Relaxed crystal structures

LaMn4Si2 (Cmmm), relaxed in r2SCAN:
{"group": "Cmmm", "cell": {"a": 4.171, "b": 14.287, "c": 4.173}, "sites": [["La", "2a", 0, 0, 0], ["Mn", "4i", 0, 0.3092, 0], ["Mn", "4j", 0, 0.1921, 0.5], ["Si", "4j", 0, 0.4129, 0.5]]}

LaMn4Si2 (Cmmm), relaxed in PBEsol:
{"group": "Cmmm", "cell": {"a": 3.904, "b": 13.263, "c": 3.878}, "sites": [["La", "2a", 0, 0, 0], ["Mn", "4i", 0, 0.2966, 0], ["Mn", "4j", 0, 0.2034, 0.5], ["Si", "4j", 0, 0.399, 0.5]]}

LaMn4Si2 (Cmmm), no spin, relaxed in r2SCAN:
{"group": "Cmmm", "cell": {"a": 3.936, "b": 13.382, "c": 3.904}, "sites": [["La", "2a", 0, 0, 0], ["Mn", "4i", 0, 0.2957, 0], ["Mn", "4j", 0, 0.204, 0.5], ["Si", "4j", 0, 0.3966, 0.5]]}

FeSn2 (I4/mcm), relaxed in PBEsol:
{"group": "I4/mcm", "cell": {"a": 6.442, "c": 5.246}, "sites": [["Fe", "4a", 0, 0, 0.25], ["Sn", "8h", 0.1625, 0.6625, 0]]}
